Relaxed structures from a DFT study of B on Si's site at the C core of the basal 30° Shockley partial in SiC (P63mc)

They can include metastable forms and reference structures, such as a clean host or a free molecule. Learned potentials proposed many of the starting structures, and made any amorphous part.

The defect in the dipole's cell (BC448Si447, net moment 1 μB), relaxed in r2SCAN:
896
Lattice="19.1785 -20.1684 -0.681 18.2296 20.1684 0.7312 0 0 12.3107" pbc="T T T"
C 15.356 -0.329 0.048
Si 20.817 -2.199 0.127
C 17.268 -17.957 0.193
Si 20.832 -17.331 0.199
C 20.896 -5.353 0.239
Si 19.105 -4.727 0.224
C 13.729 -2.839 0.247
C 19.051 -2.833 0.151
C 24.431 -2.8 0.182
Si 15.48 -2.215 0.176
Si 26.208 -2.138 0.195
C 15.552 -15.433 0.286
C 20.886 -15.441 0.251
Si 19.112 -14.807 0.261
C 19.14 -12.912 0.29
C 24.501 -12.926 0.315
Si 15.584 -12.287 0.324
Si 20.925 -12.289 0.292
C 15.592 -10.402 0.324
C 20.932 -10.397 0.302
Si 17.368 -9.77 0.301
Si 22.714 -9.763 0.323
C 17.36 -7.876 0.281
C 22.706 -7.861 0.316
Si 15.581 -7.256 0.295
Si 20.918 -7.243 0.281
C 15.558 -5.368 0.265
Si 13.777 -4.742 0.299
Si 24.473 -4.697 0.276
C 13.805 -12.902 0.364
C 10.257 -10.389 0.428
C 26.288 -10.405 0.384
Si 12.037 -9.772 0.376
C 12.034 -7.89 0.355
Si 10.252 -7.285 0.421
Si 26.285 -7.213 0.391
C 10.248 -5.414 0.429
C 26.28 -5.301 0.357
Si 10.251 -2.344 0.381
Si 28.071 -9.771 0.451
C 28.067 -7.858 0.477
Si 8.476 -4.787 0.504
Si 29.894 -4.7 0.543
C 31.672 -5.352 0.597
C 8.481 -2.91 0.552
C 29.939 -2.802 0.603
Si 8.636 0.247 0.644
C 3.216 -2.845 0.673
Si 4.993 -2.221 0.661
Si 31.753 -2.193 0.69
C 5.058 -0.326 0.768
C 31.879 -0.297 0.838
Si 3.315 0.314 0.788
Si 35.419 0.321 0.84
Si 30.142 0.344 0.91
C 3.422 2.204 0.878
Si 7.044 2.79 0.947
C 8.84 2.116 1.001
C 30.202 2.243 1.025
Si 33.738 2.846 0.962
C 7.088 4.686 1
Si 5.301 5.339 0.967
Si 7.112 7.859 1.042
Si 28.48 2.972 1.141
Si 10.697 5.294 1.123
Si 32.017 5.376 1.069
C 10.69 7.209 1.125
C 28.491 4.828 1.163
Si 26.71 5.421 1.24
C 26.709 7.299 1.232
Si 12.473 7.848 1.203
Si 28.488 7.906 1.173
C 12.465 9.75 1.215
Si 24.926 10.4 1.229
C 24.928 12.281 1.227
Si 12.472 12.921 1.248
C 24.999 2.253 1.314
Si 12.518 2.779 1.344
C 12.495 4.678 1.253
C 23.183 4.753 1.32
Si 16.077 5.348 1.322
Si 21.405 5.373 1.34
C 16.052 7.245 1.28
C 21.384 7.265 1.308
Si 17.828 7.875 1.302
Si 23.154 7.897 1.284
C 17.818 9.764 1.292
C 23.15 9.777 1.267
Si 14.248 10.387 1.261
Si 19.596 10.399 1.293
C 14.253 12.289 1.282
C 19.603 12.292 1.302
Si 17.827 12.914 1.31
Si 23.158 12.909 1.274
C 17.852 14.804 1.342
C 23.172 14.791 1.307
Si 16.08 15.437 1.34
Si 21.408 15.431 1.342
Si 25.073 0.352 1.434
C 14.337 2.19 1.412
C 19.705 2.216 1.422
Si 17.918 2.836 1.419
Si 23.224 2.865 1.369
C 17.866 4.726 1.353
C 16.131 17.333 1.402
Si 17.92 17.963 1.421
C 23.342 -0.297 1.522
Si 19.799 0.321 1.523
C 18 19.859 1.5
C 12.649 -0.349 1.642
C 18.045 -0.321 1.555
Si 14.436 0.299 1.575
C 19.929 -17.958 1.724
Si 18.165 -17.328 1.741
C 16.387 -2.842 1.718
C 21.729 -2.822 1.689
Si 18.144 -2.209 1.674
Si 23.5 -2.182 1.685
C 18.214 -15.438 1.794
Si 16.446 -14.804 1.824
Si 21.791 -14.814 1.799
C 21.818 -12.915 1.829
Si 18.251 -12.288 1.834
C 18.259 -10.4 1.838
Si 20.038 -9.767 1.837
C 14.695 -7.878 1.844
C 20.03 -7.87 1.822
Si 18.247 -7.25 1.813
C 18.223 -5.362 1.775
C 23.581 -5.335 1.817
Si 16.438 -4.735 1.785
Si 21.781 -4.718 1.772
C 27.206 -2.722 1.815
Si 12.825 -2.228 1.792
C 16.471 -12.911 1.854
Si 12.924 -12.273 1.914
Si 23.606 -12.294 1.852
C 12.928 -10.395 1.906
C 23.61 -10.396 1.869
Si 14.703 -9.769 1.865
Si 25.394 -9.761 1.914
C 25.388 -7.849 1.92
Si 12.915 -7.262 1.881
Si 23.597 -7.231 1.86
C 12.897 -5.375 1.862
Si 27.191 -4.656 1.903
Si 9.364 -9.773 1.977
C 9.362 -7.898 1.966
Si 7.589 -7.277 2.027
Si 28.965 -7.226 2.034
Si 11.116 -4.764 1.954
C 11.072 -2.846 1.975
C 7.596 -5.402 2.054
C 28.975 -5.32 2.051
Si 5.836 -4.751 2.113
Si 7.658 -2.261 2.134
Si 29.051 -2.16 2.144
Si 32.58 -4.724 2.16
C 5.871 -2.857 2.174
C 32.631 -2.826 2.229
Si 2.345 -2.209 2.223
C 7.804 -0.368 2.23
Si 34.43 -2.202 2.269
C 2.413 -0.313 2.304
Si 0.663 0.319 2.322
Si 6.012 0.288 2.296
Si 27.635 0.55 2.347
C 34.52 -0.306 2.368
Si 32.761 0.329 2.403
Si 4.34 2.821 2.435
C 29.273 -0.294 2.454
C 6.12 2.176 2.453
C 32.844 2.22 2.496
C 4.393 4.714 2.491
Si 9.778 2.727 2.625
Si 31.092 2.862 2.566
C 9.79 4.645 2.628
C 31.125 4.751 2.614
Si 8 5.309 2.563
C 8.008 7.221 2.586
C 27.62 2.369 2.704
Si 29.37 5.42 2.694
C 29.377 7.297 2.704
Si 9.793 7.847 2.654
C 9.787 9.753 2.68
Si 11.57 10.389 2.745
Si 25.852 2.918 2.823
C 25.828 4.792 2.797
Si 13.395 5.327 2.793
Si 24.055 5.397 2.843
C 13.375 7.228 2.757
C 18.721 7.255 2.847
C 24.043 7.282 2.82
Si 15.154 7.864 2.808
Si 20.494 7.884 2.845
Si 25.818 7.904 2.777
C 15.144 9.757 2.806
C 20.486 9.77 2.83
C 25.815 9.778 2.76
Si 16.925 10.393 2.829
Si 22.262 10.403 2.811
C 11.569 12.297 2.772
C 16.931 12.29 2.844
C 22.267 12.291 2.815
Si 15.152 12.914 2.831
Si 20.495 12.914 2.842
C 11.605 2.135 2.889
C 22.357 2.23 2.926
Si 15.239 2.824 2.939
Si 20.578 2.848 2.947
C 15.192 4.713 2.861
C 20.528 4.736 2.889
Si 18.746 5.361 2.885
C 15.177 14.806 2.864
C 20.515 14.801 2.875
Si 18.748 15.435 2.891
C 26.053 -0.247 2.988
Si 22.444 0.335 3.04
C 17.038 2.207 2.967
C 18.793 17.329 2.95
C 15.397 -0.331 3.108
C 20.695 -0.311 3.082
Si 17.144 0.312 3.073
C 19.047 -2.832 3.229
Si 15.489 -2.218 3.246
Si 20.812 -2.199 3.206
C 17.269 -17.956 3.271
Si 20.834 -17.332 3.275
C 20.887 -15.442 3.329
Si 19.113 -14.808 3.338
C 15.562 -5.372 3.341
C 20.894 -5.353 3.317
Si 19.103 -4.727 3.302
C 13.741 -2.86 3.323
C 24.448 -2.788 3.258
Si 26.235 -2.118 3.278
Si 11.786 0.255 3.272
C 15.552 -15.433 3.363
C 13.806 -12.902 3.442
C 19.141 -12.912 3.368
C 24.5 -12.924 3.393
Si 15.585 -12.286 3.401
Si 20.925 -12.289 3.369
C 15.592 -10.401 3.399
C 20.932 -10.398 3.379
Si 17.369 -9.77 3.378
Si 22.714 -9.764 3.401
C 12.035 -7.888 3.433
C 17.362 -7.877 3.358
C 22.705 -7.863 3.394
Si 15.582 -7.257 3.373
Si 20.917 -7.244 3.36
C 26.282 -5.301 3.434
Si 13.783 -4.751 3.38
Si 24.479 -4.69 3.353
C 10.257 -10.387 3.507
C 26.288 -10.405 3.463
Si 12.037 -9.771 3.452
Si 28.071 -9.771 3.529
Si 10.253 -7.286 3.49
Si 26.285 -7.213 3.468
C 10.248 -5.417 3.5
C 28.067 -7.858 3.554
Si 8.476 -4.791 3.593
Si 29.893 -4.702 3.626
Si 10.229 -2.319 3.612
C 31.671 -5.352 3.675
C 8.473 -2.918 3.659
C 3.218 -2.844 3.745
C 29.935 -2.804 3.693
Si 4.997 -2.222 3.731
Si 31.747 -2.188 3.775
C 5.076 -0.327 3.81
Si 3.324 0.312 3.845
C 31.859 -0.294 3.934
Si 8.59 0.261 3.861
Si 35.421 0.321 3.919
Si 30.101 0.352 4.005
C 3.426 2.202 3.954
Si 7.035 2.802 4.03
Si 33.739 2.847 4.039
Si 5.299 5.343 4.046
C 8.811 2.138 4.093
C 30.204 2.241 4.109
C 7.082 4.694 4.079
Si 32.018 5.376 4.147
Si 7.112 7.859 4.12
C 10.219 -0.506 4.163
Si 28.474 2.928 4.228
C 28.486 4.804 4.244
Si 10.701 5.295 4.197
C 10.691 7.209 4.201
C 12.505 4.687 4.324
Si 26.712 5.416 4.318
C 26.71 7.296 4.31
Si 12.474 7.849 4.282
Si 28.487 7.909 4.251
C 12.465 9.75 4.293
C 23.15 9.777 4.344
Si 14.249 10.387 4.339
Si 24.927 10.401 4.307
C 24.929 12.282 4.305
Si 12.472 12.921 4.326
Si 23.158 12.909 4.35
C 24.998 2.262 4.388
Si 12.539 2.797 4.415
Si 23.224 2.866 4.443
C 17.866 4.726 4.43
C 23.182 4.754 4.397
Si 16.078 5.349 4.399
Si 21.405 5.373 4.416
C 16.052 7.245 4.358
C 21.384 7.265 4.385
Si 17.828 7.876 4.38
Si 23.154 7.897 4.361
C 17.818 9.765 4.37
Si 19.597 10.399 4.371
C 14.253 12.289 4.36
C 19.603 12.292 4.38
Si 17.827 12.914 4.388
C 17.852 14.804 4.421
C 23.173 14.792 4.381
Si 16.08 15.437 4.418
Si 21.409 15.431 4.418
Si 25.112 0.37 4.495
C 14.361 2.194 4.484
C 19.707 2.216 4.5
Si 17.919 2.836 4.496
C 16.131 17.332 4.48
Si 17.921 17.963 4.499
C 18.043 -0.319 4.639
C 23.361 -0.289 4.581
Si 14.538 0.301 4.642
Si 19.798 0.321 4.604
C 18 19.859 4.58
C 12.847 -0.36 4.736
C 19.932 -17.96 4.801
Si 18.166 -17.329 4.819
Si 21.783 -4.716 4.848
C 16.382 -2.84 4.8
C 21.733 -2.819 4.763
Si 18.142 -2.208 4.754
Si 23.505 -2.174 4.757
C 18.215 -15.439 4.872
Si 16.446 -14.804 4.902
Si 21.79 -14.811 4.878
C 16.47 -12.91 4.932
C 21.818 -12.914 4.907
Si 18.251 -12.288 4.912
Si 23.607 -12.295 4.93
C 18.259 -10.4 4.916
C 23.61 -10.398 4.947
Si 14.707 -9.774 4.943
Si 20.038 -9.767 4.915
C 14.705 -7.889 4.922
C 20.029 -7.871 4.9
Si 18.245 -7.25 4.891
Si 23.598 -7.231 4.936
C 12.929 -5.41 4.944
C 18.221 -5.362 4.853
C 23.582 -5.335 4.891
Si 16.435 -4.734 4.865
C 27.197 -2.732 4.896
Si 12.873 -2.253 4.876
Si 12.924 -12.272 4.991
C 12.929 -10.393 4.984
Si 25.395 -9.763 4.992
C 9.366 -7.888 5.045
C 25.388 -7.849 4.997
Si 12.931 -7.279 4.96
Si 11.155 -4.833 5.024
Si 27.188 -4.659 4.981
C 11.169 -3.005 5.034
Si 9.366 -9.768 5.056
Si 7.588 -7.276 5.106
Si 28.965 -7.228 5.112
C 7.591 -5.404 5.134
C 28.973 -5.324 5.13
Si 5.829 -4.756 5.191
Si 32.582 -4.725 5.237
Si 7.603 -2.252 5.213
Si 29.022 -2.149 5.223
C 5.844 -2.869 5.254
C 32.636 -2.829 5.304
Si 2.353 -2.209 5.301
Si 34.432 -2.202 5.345
C 7.618 -0.36 5.318
C 2.436 -0.314 5.38
C 34.526 -0.307 5.443
Si 0.673 0.317 5.399
Si 5.931 0.302 5.383
C 29.161 -0.263 5.515
Si 32.773 0.331 5.472
C 6.103 2.187 5.534
Si 4.334 2.831 5.516
C 32.848 2.221 5.574
Si 31.096 2.864 5.64
C 4.389 4.72 5.569
Si 8.005 5.307 5.639
Si 9.803 2.737 5.689
C 9.799 4.648 5.704
C 31.127 4.753 5.691
C 8.009 7.218 5.664
Si 9.795 7.843 5.732
C 27.591 2.373 5.778
Si 29.372 5.422 5.763
C 13.375 7.224 5.838
C 29.378 7.299 5.778
C 9.788 9.75 5.758
C 25.817 9.781 5.838
Si 11.57 10.388 5.823
C 11.569 12.297 5.85
C 10.257 -0.509 5.91
C 11.643 2.161 5.944
Si 25.837 2.929 5.898
C 15.194 4.715 5.94
C 25.822 4.798 5.876
Si 13.396 5.32 5.877
Si 24.051 5.401 5.921
C 18.722 7.255 5.925
C 24.042 7.285 5.898
Si 15.154 7.863 5.886
Si 20.494 7.885 5.922
Si 25.818 7.905 5.854
C 15.143 9.756 5.883
C 20.486 9.771 5.908
Si 16.925 10.392 5.906
Si 22.263 10.403 5.889
C 16.931 12.289 5.921
C 22.268 12.292 5.893
Si 15.152 12.913 5.909
Si 20.495 12.915 5.92
C 15.178 14.805 5.941
C 25.947 -0.285 6.044
C 17.044 2.208 6.047
C 22.361 2.23 6.004
Si 15.247 2.827 6.016
Si 20.58 2.848 6.024
C 20.529 4.736 5.967
Si 18.747 5.361 5.962
C 20.517 14.802 5.953
Si 18.749 15.436 5.969
C 18.797 17.331 6.028
Si 22.457 0.336 6.109
Si 27.589 0.554 6.14
C 15.408 -0.328 6.215
C 20.707 -0.31 6.158
Si 11.883 0.283 6.203
Si 17.155 0.315 6.17
C 17.268 -17.957 6.349
C 19.052 -2.832 6.305
C 24.431 -2.8 6.337
Si 15.493 -2.215 6.338
Si 20.817 -2.198 6.282
Si 26.207 -2.137 6.35
Si 20.834 -17.333 6.354
C 15.552 -15.434 6.441
C 20.887 -15.442 6.406
Si 19.113 -14.808 6.416
C 19.141 -12.913 6.446
Si 20.926 -12.289 6.447
C 17.361 -7.876 6.437
Si 20.918 -7.243 6.437
C 15.56 -5.368 6.423
C 20.896 -5.353 6.394
Si 19.105 -4.727 6.379
Si 24.473 -4.697 6.431
C 13.738 -2.841 6.433
C 13.805 -12.902 6.519
C 24.504 -12.93 6.471
Si 15.584 -12.286 6.48
C 15.592 -10.401 6.479
C 20.932 -10.398 6.457
C 26.289 -10.409 6.541
Si 12.037 -9.77 6.531
Si 17.368 -9.769 6.456
Si 22.714 -9.763 6.479
C 12.034 -7.887 6.511
C 22.706 -7.861 6.471
Si 15.581 -7.255 6.451
Si 26.285 -7.213 6.547
C 26.28 -5.301 6.513
Si 13.779 -4.741 6.468
Si 10.255 -2.307 6.507
C 10.258 -10.388 6.584
Si 28.072 -9.772 6.607
C 28.067 -7.859 6.632
Si 10.254 -7.279 6.578
C 10.252 -5.404 6.586
Si 8.481 -4.781 6.66
Si 29.894 -4.7 6.699
C 8.492 -2.902 6.705
C 31.672 -5.353 6.752
C 3.22 -2.844 6.829
C 29.939 -2.802 6.759
Si 4.999 -2.222 6.817
Si 31.752 -2.192 6.846
Si 8.678 0.244 6.765
C 5.076 -0.328 6.918
Si 3.325 0.312 6.942
C 31.879 -0.297 6.993
Si 35.419 0.321 6.995
C 3.426 2.202 7.035
Si 30.141 0.344 7.065
C 8.858 2.104 7.15
Si 7.058 2.782 7.101
Si 33.738 2.846 7.117
Si 5.307 5.335 7.123
C 30.202 2.243 7.18
C 7.095 4.678 7.155
Si 32.017 5.376 7.225
Si 7.115 7.853 7.198
Si 28.48 2.972 7.297
C 28.491 4.828 7.318
Si 10.705 5.282 7.28
C 10.692 7.201 7.281
Si 28.488 7.906 7.328
C 12.504 4.671 7.412
Si 26.71 5.421 7.395
C 16.053 7.245 7.436
C 26.709 7.299 7.387
Si 12.473 7.847 7.361
Si 23.154 7.897 7.439
C 12.465 9.748 7.371
C 17.818 9.765 7.447
C 23.15 9.777 7.422
Si 14.248 10.387 7.416
Si 19.597 10.399 7.448
Si 24.927 10.4 7.385
C 14.252 12.288 7.438
C 24.928 12.281 7.383
Si 12.472 12.92 7.404
Si 23.158 12.909 7.429
C 24.998 2.253 7.469
Si 12.541 2.769 7.5
Si 23.224 2.865 7.524
C 17.867 4.727 7.509
C 23.183 4.753 7.475
Si 16.079 5.35 7.478
Si 21.405 5.373 7.495
C 21.384 7.265 7.463
Si 17.829 7.876 7.458
C 19.603 12.292 7.457
Si 17.827 12.914 7.465
C 17.852 14.804 7.498
C 23.174 14.792 7.463
Si 16.08 15.437 7.496
Si 21.41 15.431 7.498
Si 25.073 0.353 7.59
C 14.366 2.195 7.56
C 19.709 2.217 7.578
Si 17.922 2.838 7.575
C 16.131 17.333 7.558
Si 17.921 17.963 7.576
C 18.061 -0.319 7.719
C 23.342 -0.297 7.677
Si 14.492 0.31 7.725
Si 19.809 0.322 7.683
C 18 19.859 7.655
C 21.729 -2.822 7.845
Si 18.152 -2.208 7.832
Si 23.5 -2.181 7.841
C 19.93 -17.959 7.879
Si 18.165 -17.328 7.896
C 18.215 -15.439 7.949
C 18.226 -5.363 7.931
Si 16.442 -4.736 7.942
Si 21.782 -4.717 7.927
C 16.396 -2.843 7.877
C 12.694 -0.29 7.878
Si 16.446 -14.804 7.979
Si 21.793 -14.815 7.954
C 16.471 -12.911 8.009
C 21.819 -12.916 7.984
Si 18.251 -12.288 7.989
Si 23.608 -12.295 8.006
C 18.26 -10.4 7.994
C 23.61 -10.398 8.024
Si 14.702 -9.768 8.021
Si 20.038 -9.767 7.992
C 14.694 -7.876 8
C 20.03 -7.871 7.977
Si 12.913 -7.26 8.037
Si 18.248 -7.251 7.969
Si 23.597 -7.231 8.015
C 12.894 -5.371 8.021
C 23.581 -5.335 7.972
C 27.206 -2.722 7.97
Si 12.837 -2.191 7.978
Si 12.924 -12.273 8.069
C 12.928 -10.395 8.061
Si 9.365 -9.772 8.132
Si 25.394 -9.763 8.069
C 9.363 -7.895 8.12
C 25.388 -7.85 8.075
Si 11.117 -4.741 8.108
Si 27.191 -4.656 8.058
C 11.075 -2.798 8.127
Si 7.589 -7.274 8.181
Si 28.965 -7.226 8.189
C 7.598 -5.399 8.208
C 28.975 -5.32 8.206
Si 5.839 -4.748 8.268
Si 32.58 -4.724 8.316
C 5.879 -2.854 8.33
Si 7.671 -2.257 8.289
Si 29.051 -2.16 8.299
C 32.631 -2.826 8.384
Si 2.346 -2.209 8.378
Si 34.43 -2.202 8.424
C 7.841 -0.366 8.379
Si 6.029 0.286 8.448
C 2.417 -0.314 8.456
C 34.519 -0.306 8.523
Si 0.665 0.319 8.476
Si 27.634 0.55 8.502
C 29.273 -0.294 8.61
Si 32.761 0.329 8.558
C 6.129 2.173 8.608
Si 4.345 2.818 8.59
C 4.396 4.711 8.646
C 32.844 2.22 8.652
Si 31.092 2.862 8.721
Si 8.015 5.289 8.718
C 8.015 7.207 8.742
Si 9.824 2.663 8.774
C 9.815 4.605 8.784
C 31.125 4.751 8.77
Si 29.37 5.42 8.849
Si 9.796 7.842 8.809
C 9.788 9.749 8.835
C 27.62 2.369 8.86
C 13.376 7.224 8.915
C 29.377 7.297 8.859
Si 25.818 7.905 8.933
C 25.816 9.779 8.915
Si 11.57 10.388 8.9
C 11.569 12.297 8.927
C 11.684 1.994 9.043
Si 25.852 2.918 8.979
C 15.194 4.714 9.018
C 20.528 4.736 9.046
C 25.828 4.792 8.952
Si 13.396 5.32 8.953
Si 18.746 5.361 9.042
Si 24.055 5.398 8.999
C 18.722 7.255 9.003
C 24.044 7.283 8.976
Si 15.154 7.863 8.964
Si 20.494 7.884 9
C 15.143 9.756 8.961
C 20.486 9.77 8.985
Si 16.925 10.393 8.984
Si 22.262 10.403 8.966
C 16.931 12.29 8.999
C 22.267 12.291 8.97
Si 15.152 12.913 8.987
Si 20.495 12.915 8.997
C 15.177 14.806 9.019
C 20.516 14.801 9.03
Si 18.748 15.435 9.047
C 26.053 -0.247 9.143
C 17.042 2.207 9.124
C 22.357 2.23 9.083
Si 15.246 2.827 9.097
Si 20.578 2.848 9.104
C 18.794 17.329 9.105
C 20.699 -0.311 9.242
Si 17.154 0.313 9.235
Si 22.446 0.336 9.198
B 12.194 0.399 9.233
C 15.41 -0.331 9.267
C 17.268 -17.956 9.426
Si 20.834 -17.332 9.429
C 19.05 -2.832 9.387
C 24.448 -2.788 9.414
Si 15.497 -2.219 9.403
Si 20.815 -2.198 9.363
Si 26.235 -2.118 9.434
C 15.552 -15.433 9.518
C 20.887 -15.442 9.483
Si 19.113 -14.808 9.493
C 19.141 -12.912 9.523
C 24.501 -12.925 9.547
Si 20.925 -12.289 9.524
C 20.932 -10.398 9.534
Si 17.369 -9.77 9.533
C 17.362 -7.877 9.513
C 22.705 -7.863 9.549
Si 15.583 -7.258 9.528
Si 20.918 -7.244 9.515
C 15.564 -5.373 9.497
C 20.896 -5.353 9.473
Si 13.785 -4.753 9.536
Si 19.105 -4.727 9.458
Si 24.479 -4.69 9.508
C 13.751 -2.864 9.479
C 13.806 -12.902 9.597
Si 15.585 -12.286 9.556
C 15.592 -10.402 9.554
C 26.289 -10.408 9.616
Si 12.037 -9.772 9.607
Si 22.714 -9.764 9.556
C 12.033 -7.889 9.588
Si 10.254 -7.282 9.643
Si 26.285 -7.213 9.623
C 26.282 -5.301 9.589
C 10.257 -10.387 9.662
Si 28.072 -9.772 9.683
C 28.067 -7.859 9.709
C 10.25 -5.41 9.653
Si 8.477 -4.79 9.749
C 31.671 -5.353 9.831
Si 29.893 -4.702 9.781
C 8.475 -2.916 9.816
C 29.935 -2.804 9.849
Si 10.242 -2.313 9.792
C 3.219 -2.844 9.9
Si 4.998 -2.221 9.886
Si 31.747 -2.188 9.93
C 5.078 -0.326 9.959
Si 3.325 0.312 9.996
Si 8.563 0.285 10.04
C 31.859 -0.294 10.089
Si 35.421 0.321 10.073
C 3.426 2.202 10.108
Si 30.101 0.352 10.16
C 8.824 2.141 10.249
Si 7.038 2.804 10.183
Si 33.739 2.847 10.194
C 7.086 4.692 10.234
Si 5.301 5.342 10.2
C 30.204 2.241 10.264
Si 32.018 5.376 10.302
Si 7.114 7.854 10.273
Si 28.474 2.928 10.383
C 28.486 4.804 10.399
Si 10.704 5.281 10.353
C 10.691 7.201 10.356
Si 12.473 7.846 10.437
Si 28.487 7.908 10.406
C 12.464 9.748 10.448
C 24.998 2.262 10.543
C 12.5 4.664 10.475
Si 26.712 5.416 10.473
C 16.053 7.244 10.515
C 21.384 7.265 10.541
C 26.71 7.296 10.465
Si 17.828 7.875 10.536
Si 23.154 7.897 10.516
C 17.818 9.764 10.525
C 23.15 9.777 10.5
Si 14.248 10.386 10.494
Si 19.596 10.398 10.526
Si 24.927 10.401 10.462
C 14.252 12.288 10.515
C 19.603 12.292 10.535
C 24.929 12.283 10.458
Si 12.472 12.92 10.481
Si 17.827 12.914 10.543
Si 23.158 12.91 10.504
C 23.174 14.793 10.535
C 10.028 -0.626 10.582
C 14.363 2.193 10.642
Si 12.536 2.759 10.566
Si 23.225 2.866 10.599
C 17.865 4.725 10.588
C 23.183 4.754 10.553
Si 16.077 5.347 10.557
Si 21.405 5.374 10.572
C 17.852 14.804 10.576
Si 16.08 15.437 10.574
Si 21.409 15.431 10.573
C 16.132 17.332 10.635
C 12.727 -0.307 10.703
C 23.362 -0.289 10.738
Si 25.112 0.37 10.651
C 19.705 2.216 10.658
Si 17.917 2.836 10.655
Si 17.921 17.963 10.654
C 18.001 19.859 10.734
C 18.04 -0.319 10.8
Si 14.492 0.301 10.768
Si 19.796 0.321 10.764
C 21.734 -2.82 10.92
Si 18.143 -2.208 10.912
Si 23.505 -2.174 10.913
C 19.932 -17.96 10.956
Si 18.166 -17.329 10.974
C 18.215 -15.439 11.027
Si 21.788 -14.81 11.032
Si 18.245 -7.251 11.046
C 18.222 -5.362 11.009
C 23.583 -5.335 11.047
Si 16.437 -4.734 11.02
Si 21.784 -4.716 11.003
C 16.384 -2.839 10.956
Si 12.854 -2.227 10.989
Si 16.445 -14.804 11.057
C 16.47 -12.911 11.087
C 21.817 -12.913 11.062
Si 12.924 -12.272 11.146
Si 18.251 -12.288 11.067
Si 23.606 -12.294 11.085
C 12.929 -10.394 11.139
C 18.259 -10.4 11.072
C 23.61 -10.397 11.102
Si 14.708 -9.775 11.099
Si 20.038 -9.767 11.07
Si 25.395 -9.762 11.146
C 14.706 -7.892 11.077
C 20.029 -7.871 11.055
Si 12.931 -7.285 11.114
Si 23.598 -7.231 11.091
C 12.929 -5.419 11.094
Si 27.188 -4.659 11.136
C 27.197 -2.732 11.051
Si 9.366 -9.769 11.209
C 9.365 -7.888 11.198
C 25.388 -7.849 11.152
Si 11.158 -4.839 11.182
C 11.174 -3.016 11.202
Si 7.588 -7.277 11.26
Si 28.965 -7.228 11.267
C 7.588 -5.405 11.288
C 28.973 -5.324 11.285
Si 5.827 -4.755 11.346
Si 32.582 -4.725 11.392
C 5.84 -2.869 11.41
Si 7.598 -2.247 11.371
Si 29.022 -2.149 11.378
C 32.636 -2.829 11.459
Si 2.352 -2.209 11.455
Si 34.432 -2.202 11.5
C 2.434 -0.313 11.532
C 7.581 -0.349 11.496
Si 5.904 0.309 11.544
C 34.526 -0.307 11.598
Si 0.672 0.318 11.553
Si 32.773 0.331 11.627
C 29.161 -0.263 11.671
C 6.098 2.193 11.686
C 32.848 2.221 11.729
Si 4.33 2.835 11.67
C 4.387 4.723 11.723
Si 31.096 2.864 11.795
C 31.127 4.753 11.846
Si 8.003 5.309 11.796
C 8.008 7.219 11.82
C 27.591 2.373 11.933
Si 9.796 2.74 11.851
C 9.795 4.65 11.862
Si 29.372 5.422 11.918
C 29.378 7.298 11.933
Si 9.794 7.843 11.886
C 9.788 9.751 11.912
C 25.822 4.798 12.032
Si 13.39 5.313 12.028
C 13.372 7.22 11.99
Si 15.152 7.861 12.041
Si 25.818 7.905 12.009
C 15.142 9.755 12.039
C 25.817 9.781 11.992
Si 11.57 10.389 11.978
Si 22.263 10.403 12.044
C 11.569 12.297 12.005
C 22.268 12.292 12.047
C 10.192 -0.549 12.126
C 11.624 2.154 12.102
Si 25.837 2.929 12.053
C 15.189 4.71 12.098
C 20.529 4.736 12.123
Si 18.747 5.361 12.119
Si 24.052 5.401 12.076
C 18.722 7.255 12.081
C 24.042 7.285 12.053
Si 20.494 7.885 12.078
C 20.486 9.771 12.063
Si 16.924 10.392 12.062
C 16.931 12.289 12.077
Si 15.152 12.913 12.064
Si 20.495 12.915 12.075
C 15.178 14.805 12.096
C 20.517 14.802 12.107
Si 18.749 15.436 12.124
C 25.947 -0.285 12.2
C 17.034 2.206 12.205
C 22.36 2.23 12.159
Si 15.236 2.821 12.177
Si 20.579 2.847 12.181
C 18.796 17.331 12.183
C 20.706 -0.311 12.314
Si 11.834 0.272 12.27
Si 17.125 0.313 12.318
Si 22.456 0.336 12.265
Si 27.589 0.554 12.296
